Relaxed structures: Pnma Ir2Si(001) on Pnnm In4Se3(100)

3 cells of Ir2Si(001) on 1 of In4Se3(100), with [010] along [001]; the film is strained by +2.7% and −2.2% in the plane and +0.1% along its normal. The learned potential PET-MAD placed the film on the substrate, for up to three pairs of terminations. DFT then relaxed up to 6 Å on each side of the interface, with the rest of the substrate held and the rest of the film rigid, and the same atoms of each slab alone.

The interface (32 In, 48 Ir, 24 Se and 24 Si atoms), relaxed in r2SCAN+rVV10:
128
Lattice="4.0851 0 0 0 15.4445 0 0 0 53.76" pbc="T T F"
In 4.083 2.963 7.038
In 0.004 6.456 8.351
In 4.072 0.344 8.734
Se 2.039 4.082 8.837
Se 2.059 9.951 8.89
Se 2.018 13.797 9.022
In 0.016 11.685 9.437
Se 0.003 6.847 11.24
In 2.045 8.531 11.249
In 2.037 3.255 11.326
Se 4.079 1.472 11.379
Se 4.083 12.156 11.999
In 2.038 14.531 12.022
In 2.043 10.613 13.053
In 2.043 4.832 13.685
In 2.043 1.142 14.673
Se 0 3.529 15.09
In 2.043 7.186 15.148
Se 0 13.946 15.235
Se 0 8.857 15.297
In 2.043 12.189 15.359
Se 2.043 1.134 17.627
In 0 4.466 17.565
Se 2.043 6.223 17.688
Se 2.043 11.251 17.834
In 0 14.908 17.776
In 0 8.864 18.25
In 0 12.554 19.239
In 0 2.89 19.871
In 0 6.58 20.859
In 0 0.536 21.334
Se 2.043 4.193 21.276
Se 2.043 9.221 21.422
In 0 10.978 21.545
Se 2.043 14.31 21.483
In 2.043 3.256 23.751
Se 0 6.588 23.813
Se 0 1.499 23.874
In 2.043 8.259 23.962
Se 0 11.915 24.02
In 2.043 14.302 24.436
In 2.043 10.613 25.425
In 2.043 4.832 26.057
In 1.962 1.36 26.771
Se 0.019 3.482 27.345
In 1.849 12.273 27.66
Se 3.892 14.009 27.794
In 2.59 6.662 28.116
Se 0.547 8.289 28.635
Se 1.56 1.335 29.639
Se 2.382 11.08 29.942
In 3.583 15.151 30.327
Se 3.206 5.229 30.482
In 1.234 8.88 31.204
In 1.309 3.416 31.263
In 1.397 13.024 31.315
Ir 3.433 14.023 32.804
Si 3.326 5.999 32.921
Ir 3.388 3.606 33.043
Ir 3.327 8.757 32.987
Si 3.383 0.895 33.189
Si 3.401 11.108 33.232
Ir 1.294 7.124 33.586
Ir 1.347 1.998 33.784
Ir 1.364 12.28 33.831
Ir 1.35 4.658 34.487
Ir 1.311 9.743 34.539
Ir 1.377 14.919 34.507
Si 3.404 13.803 35.282
Si 3.393 3.518 35.383
Si 3.369 8.7 35.429
Ir 3.381 6.338 35.493
Ir 3.401 1.123 35.592
Ir 3.369 11.413 35.612
Ir 1.347 2.791 36.667
Ir 1.336 7.926 36.688
Ir 1.341 13.08 36.681
Si 1.351 0.379 36.83
Si 1.339 5.541 36.78
Si 1.335 10.688 36.858
Ir 3.385 4.444 37.618
Ir 3.389 14.701 37.637
Ir 3.381 9.559 37.677
Ir 3.386 1.855 38.383
Ir 3.386 7.004 38.383
Ir 3.386 12.152 38.383
Si 1.343 2.966 39.16
Si 1.343 8.114 39.16
Si 1.343 13.262 39.16
Ir 1.342 0.197 39.332
Ir 1.342 5.345 39.332
Ir 1.342 10.493 39.332
Ir 3.386 3.726 40.498
Ir 3.386 8.874 40.498
Ir 3.386 14.022 40.498
Si 3.386 0.957 40.664
Si 3.386 6.105 40.664
Si 3.386 11.253 40.664
Ir 1.343 2.063 41.446
Ir 1.343 7.211 41.446
Ir 1.343 12.36 41.446
Ir 1.345 4.649 42.163
Ir 1.345 9.797 42.163
Ir 1.345 14.946 42.163
Si 3.387 3.535 42.981
Si 3.387 8.683 42.981
Si 3.387 13.831 42.981
Ir 3.388 1.134 43.161
Ir 3.388 6.282 43.161
Ir 3.388 11.43 43.161
Ir 1.345 2.793 44.225
Ir 1.345 7.942 44.225
Ir 1.345 13.09 44.225
Si 1.345 0.383 44.425
Si 1.345 5.531 44.425
Si 1.345 10.679 44.425
Ir 3.389 4.388 45.305
Ir 3.389 9.537 45.305
Ir 3.389 14.685 45.305
Ir 3.39 1.883 46.044
Ir 3.39 7.031 46.044
Ir 3.39 12.179 46.044
Si 1.348 3.109 46.644
Si 1.348 8.257 46.644
Si 1.348 13.406 46.644
Ir 1.348 0.365 46.751
Ir 1.348 5.513 46.751
Ir 1.348 10.662 46.751

The strained slab of Pnma Ir2Si(001) alone (48 Ir and 24 Si atoms), relaxed in r2SCAN+rVV10:
72
Lattice="4.0851 0 0 0 15.4445 0 0 0 26.88" pbc="T T F"
Ir 3.381 3.627 6.57
Ir 3.381 8.775 6.57
Ir 3.38 13.924 6.57
Si 3.381 0.872 6.669
Si 3.381 6.02 6.669
Si 3.38 11.168 6.669
Ir 1.338 2.022 7.286
Ir 1.338 7.17 7.286
Ir 1.338 12.318 7.286
Ir 1.338 4.655 8.049
Ir 1.338 9.803 8.049
Ir 1.338 14.952 8.049
Si 3.381 3.519 8.897
Si 3.381 8.667 8.897
Si 3.381 13.816 8.897
Ir 3.38 1.124 9.117
Ir 3.381 6.272 9.117
Ir 3.381 11.42 9.117
Ir 1.338 2.791 10.194
Ir 1.338 7.939 10.194
Ir 1.338 13.087 10.194
Si 1.338 0.39 10.355
Si 1.338 5.538 10.355
Si 1.338 10.687 10.355
Ir 3.38 4.407 11.184
Ir 3.38 9.555 11.184
Ir 3.38 14.703 11.184
Ir 3.381 1.843 11.909
Ir 3.381 6.991 11.909
Ir 3.381 12.139 11.909
Si 1.338 2.953 12.686
Si 1.338 8.101 12.686
Si 1.338 13.249 12.686
Ir 1.337 0.184 12.858
Ir 1.337 5.332 12.858
Ir 1.337 10.48 12.858
Ir 3.381 3.713 14.024
Ir 3.381 8.861 14.024
Ir 3.381 14.01 14.024
Si 3.381 0.944 14.19
Si 3.381 6.092 14.19
Si 3.381 11.24 14.19
Ir 1.338 2.05 14.972
Ir 1.338 7.199 14.972
Ir 1.338 12.347 14.972
Ir 1.339 4.636 15.69
Ir 1.339 9.784 15.69
Ir 1.339 14.933 15.69
Si 3.382 3.522 16.508
Si 3.382 8.67 16.508
Si 3.382 13.818 16.508
Ir 3.383 1.121 16.687
Ir 3.383 6.269 16.687
Ir 3.383 11.417 16.687
Ir 1.34 2.781 17.751
Ir 1.34 7.929 17.751
Ir 1.34 13.077 17.751
Si 1.34 0.37 17.951
Si 1.34 5.518 17.951
Si 1.34 10.666 17.951
Ir 3.384 4.376 18.831
Ir 3.384 9.524 18.831
Ir 3.384 14.672 18.831
Ir 3.385 1.87 19.571
Ir 3.385 7.018 19.571
Ir 3.385 12.166 19.571
Si 1.343 3.096 20.17
Si 1.343 8.245 20.17
Si 1.343 13.393 20.17
Ir 1.343 0.352 20.277
Ir 1.343 5.501 20.277
Ir 1.343 10.649 20.277

The interface (32 In, 48 Ir, 24 Se and 24 Si atoms), relaxed in r2SCAN+rVV10:
128
Lattice="4.0851 0 0 0 15.4445 0 0 0 51.84" pbc="T T F"
Se 0.017 1.39 6.615
Se 3.998 6.529 7.053
Se 4.065 11.855 7.107
In 2.03 2.575 7.702
In 1.953 8.13 7.7
In 2.807 14.406 7.897
In 2.02 10.866 8.447
In 2.531 5.054 8.949
In 2.159 1.52 10.507
Se 0.1 3.612 10.758
In 2.009 7.137 10.81
In 2.043 12.162 10.945
Se 0.01 13.979 10.867
Se 4.075 8.81 10.975
In 0 4.466 13.196
Se 2.043 1.134 13.257
Se 2.043 6.223 13.319
In 0 14.908 13.407
Se 2.043 11.251 13.464
In 0 8.864 13.881
In 0 12.554 14.87
In 0 2.89 15.502
In 0 6.58 16.49
Se 2.043 4.193 16.907
In 0 0.536 16.965
Se 2.043 9.221 17.052
Se 2.043 14.31 17.114
In 0 10.978 17.176
In 2.043 3.256 19.382
Se 0 6.588 19.443
Se 0 1.499 19.505
In 2.043 8.259 19.593
Se 0 11.915 19.651
In 2.043 14.302 20.067
In 2.043 10.613 21.056
In 2.043 4.832 21.688
In 2.043 1.142 22.676
Se 0 3.529 23.093
In 2.043 7.186 23.151
Se 0 13.946 23.238
Se 0 8.857 23.3
In 2.043 12.189 23.362
In 4.076 4.517 25.539
Se 2.013 1.122 25.665
Se 2.043 6.266 25.687
Se 2.091 11.216 25.83
In 4.06 14.82 25.829
In 0.054 8.91 26.243
In 0.071 12.449 27.334
In 0.105 2.734 27.689
Se 1.99 4.594 28.929
Se 2.076 14.457 28.889
Se 2.175 8.362 29.143
In 0.082 6.431 29.532
In 0.07 0.656 29.61
In 0.168 10.871 29.676
Ir 2.22 9.899 31.266
Ir 2.266 4.644 31.456
Ir 2.246 14.893 31.459
Si 2.244 2.364 31.746
Si 2.235 7.575 31.709
Si 2.227 12.602 31.716
Ir 0.206 1.222 32.213
Ir 0.208 6.372 32.172
Ir 0.182 11.519 32.314
Ir 0.185 3.758 33.046
Ir 0.176 8.892 32.981
Ir 0.191 14.037 33.062
Si 2.223 10.018 33.776
Si 2.229 15.19 33.84
Si 2.22 4.89 33.863
Ir 2.227 2.107 34.111
Ir 2.217 7.27 34.082
Ir 2.231 12.375 34.103
Ir 0.187 0.459 35.184
Ir 0.176 5.609 35.178
Ir 0.187 10.744 35.183
Si 0.187 2.856 35.347
Si 0.184 8.014 35.325
Si 0.188 13.146 35.358
Ir 2.229 9.13 36.136
Ir 2.231 14.281 36.145
Ir 2.229 3.989 36.157
Ir 2.228 1.394 36.891
Ir 2.228 6.542 36.891
Ir 2.228 11.69 36.891
Si 0.184 0.284 37.667
Si 0.184 5.432 37.667
Si 0.184 10.58 37.667
Ir 0.183 3.053 37.84
Ir 0.183 8.201 37.84
Ir 0.183 13.349 37.84
Ir 2.228 4.672 39.006
Ir 2.228 9.82 39.006
Ir 2.228 14.968 39.006
Si 2.227 2.293 39.172
Si 2.227 7.441 39.172
Si 2.227 12.59 39.172
Ir 0.185 1.187 39.954
Ir 0.185 6.335 39.954
Ir 0.185 11.483 39.954
Ir 0.186 3.749 40.671
Ir 0.186 8.897 40.671
Ir 0.186 14.045 40.671
Si 2.228 4.863 41.489
Si 2.228 10.011 41.489
Si 2.228 15.159 41.489
Ir 2.229 2.116 41.669
Ir 2.229 7.264 41.669
Ir 2.229 12.412 41.669
Ir 0.187 0.456 42.733
Ir 0.187 5.604 42.733
Ir 0.187 10.752 42.733
Si 0.187 2.867 42.932
Si 0.187 8.015 42.932
Si 0.187 13.164 42.932
Ir 2.231 4.009 43.813
Ir 2.231 9.158 43.813
Ir 2.231 14.306 43.813
Ir 2.231 1.367 44.552
Ir 2.231 6.515 44.552
Ir 2.231 11.663 44.552
Si 0.189 0.141 45.152
Si 0.189 5.289 45.152
Si 0.189 10.437 45.152
Ir 0.189 2.884 45.258
Ir 0.189 8.033 45.258
Ir 0.189 13.181 45.258

The interface (32 In, 48 Ir, 24 Se and 24 Si atoms), relaxed in r2SCAN+rVV10:
128
Lattice="4.0851 0 0 0 15.4445 0 0 0 53.76" pbc="T T F"
In 0.001 13.409 7.286
In 4.079 6.59 8.859
Se 2.028 3.209 9.082
Se 2.044 14.851 9.096
Se 2.03 9.062 9.28
In 4.074 11.01 9.267
In 4.078 1.325 9.385
In 2.036 3.204 11.721
Se 4.08 6.543 11.784
In 2.035 8.256 11.847
Se 4.084 11.859 11.918
Se 4.079 1.42 12.037
In 2.048 14.245 12.129
In 2.043 10.613 13.319
In 2.043 4.832 13.952
In 2.043 1.142 14.94
Se 0 3.529 15.357
In 2.043 7.186 15.415
Se 0 13.946 15.502
Se 0 8.857 15.564
In 2.043 12.189 15.625
In 0 4.466 17.832
Se 2.043 1.134 17.893
Se 2.043 6.223 17.955
In 0 14.908 18.043
Se 2.043 11.251 18.1
In 0 8.864 18.517
In 0 12.554 19.505
In 0 2.89 20.138
In 0 6.58 21.126
Se 2.043 4.193 21.543
In 0 0.536 21.601
Se 2.043 9.221 21.688
In 0 10.978 21.811
Se 2.043 14.31 21.75
In 2.043 3.256 24.018
Se 0 1.499 24.141
Se 0 6.588 24.079
In 2.043 8.259 24.229
Se 0 11.915 24.286
In 2.043 14.302 24.703
In 2.043 10.613 25.692
In 2.043 4.832 26.324
In 2.044 1.471 27.116
In 1.998 7.298 27.597
Se 4.074 3.725 27.882
In 1.958 12.273 27.892
Se 4.042 8.916 28.071
Se 4.003 13.919 28.275
Se 1.921 0.79 29.794
Se 2.029 6.387 30.127
Se 1.985 11.046 30.242
In 4.059 4.737 30.709
In 3.962 9.168 30.893
In 3.908 13.691 30.977
In 3.933 1.872 31.178
Ir 1.871 3.362 32.623
Ir 1.869 13.713 32.74
Ir 1.879 8.588 32.759
Si 1.877 11.37 32.828
Si 1.877 6.272 32.924
Si 1.873 1.056 32.991
Ir 3.914 5.073 33.419
Ir 3.913 15.383 33.366
Ir 3.918 10.225 33.473
Ir 3.912 12.738 34.243
Ir 3.909 2.438 34.265
Ir 3.915 7.576 34.264
Si 1.869 3.533 35.092
Si 1.871 8.693 35.138
Si 1.87 13.782 35.166
Ir 1.868 0.731 35.314
Ir 1.876 5.896 35.306
Ir 1.873 11.078 35.311
Ir 3.915 4.25 36.415
Ir 3.915 9.406 36.419
Ir 3.913 14.548 36.422
Si 3.912 1.496 36.593
Si 3.915 6.643 36.576
Si 3.913 11.804 36.572
Ir 1.872 2.618 37.379
Ir 1.871 7.76 37.39
Ir 1.87 12.909 37.407
Ir 1.87 0.031 38.138
Ir 1.87 5.179 38.138
Ir 1.87 10.327 38.138
Si 3.912 4.069 38.914
Si 3.912 9.217 38.914
Si 3.912 14.365 38.914
Ir 3.911 1.689 39.087
Ir 3.911 6.838 39.087
Ir 3.911 11.986 39.087
Ir 1.87 3.308 40.253
Ir 1.87 8.456 40.253
Ir 1.87 13.604 40.253
Si 1.87 0.93 40.419
Si 1.87 6.078 40.419
Si 1.87 11.226 40.419
Ir 3.912 4.971 41.201
Ir 3.912 10.119 41.201
Ir 3.912 15.267 41.201
Ir 3.914 2.385 41.918
Ir 3.914 7.533 41.918
Ir 3.914 12.681 41.918
Si 1.871 3.499 42.736
Si 1.871 8.647 42.736
Si 1.871 13.796 42.736
Ir 1.872 0.752 42.916
Ir 1.872 5.9 42.916
Ir 1.872 11.049 42.916
Ir 3.914 4.241 43.98
Ir 3.914 9.389 43.98
Ir 3.914 14.537 43.98
Si 3.914 1.504 44.179
Si 3.914 6.652 44.179
Si 3.914 11.8 44.179
Ir 1.873 2.646 45.06
Ir 1.873 7.794 45.06
Ir 1.873 12.942 45.06
Ir 1.874 0.003 45.799
Ir 1.874 5.151 45.799
Ir 1.874 10.299 45.799
Si 3.917 3.925 46.399
Si 3.917 9.073 46.399
Si 3.917 14.221 46.399
Ir 3.917 1.521 46.505
Ir 3.917 6.669 46.505
Ir 3.917 11.817 46.505
